Relaxed point defects in ScLuC (F-43m)

Each is one defect in a periodic cell, named by the atoms that it adds and removes. Nearby atoms may have rearranged, and its site needn't be the most stable one. Unless it was free, the lattice is the bulk crystal's, which may come from another functional.

O in place of one C atom (C15Lu16OSc16), relaxed in r2SCAN:
48
Lattice="0 9.72 0 -9.72 0 0 0 0 9.72" pbc="T T T"
Sc -1.135 1.108 1.108
Sc -3.757 3.746 1.105
Sc -5.974 5.963 1.105
Sc -8.612 8.585 1.108
O -8.524 1.196 1.196
C -6.084 3.636 1.182
C -3.673 6.047 1.19
C -1.147 8.573 1.203
Lu -6.113 1.271 1.271
Lu -8.449 3.607 1.271
Lu -1.268 6.136 1.273
Lu -3.584 8.452 1.273
C -6.084 1.182 3.636
Lu -8.449 1.271 3.607
C -8.538 3.636 3.636
Lu -6.135 3.585 3.585
Lu -3.586 6.134 3.585
Lu -1.272 8.448 3.601
Sc -3.757 1.105 3.746
Sc -1.112 3.746 3.746
Sc -8.615 5.963 3.746
C -1.181 6.048 3.663
C -3.672 8.539 3.663
Sc -5.974 8.608 3.746
Sc -5.974 1.105 5.963
C -3.673 1.19 6.047
Sc -8.615 3.746 5.963
C -1.181 3.663 6.048
C -8.53 6.047 6.047
Sc -1.103 5.963 5.963
C -6.057 8.539 6.048
Sc -3.757 8.617 5.963
Lu -1.268 1.273 6.136
Lu -3.586 3.585 6.134
Lu -6.135 6.134 6.134
Lu -8.447 8.452 6.136
Lu -1.272 3.601 8.448
Lu -6.119 8.448 8.448
Lu -3.584 1.273 8.452
C -3.672 3.663 8.539
C -6.057 6.048 8.539
Lu -8.447 6.136 8.452
Sc -8.612 1.108 8.585
C -1.147 1.203 8.573
Sc -5.974 3.746 8.608
Sc -3.757 5.963 8.617
C -8.517 8.573 8.573
Sc -1.102 8.618 8.618
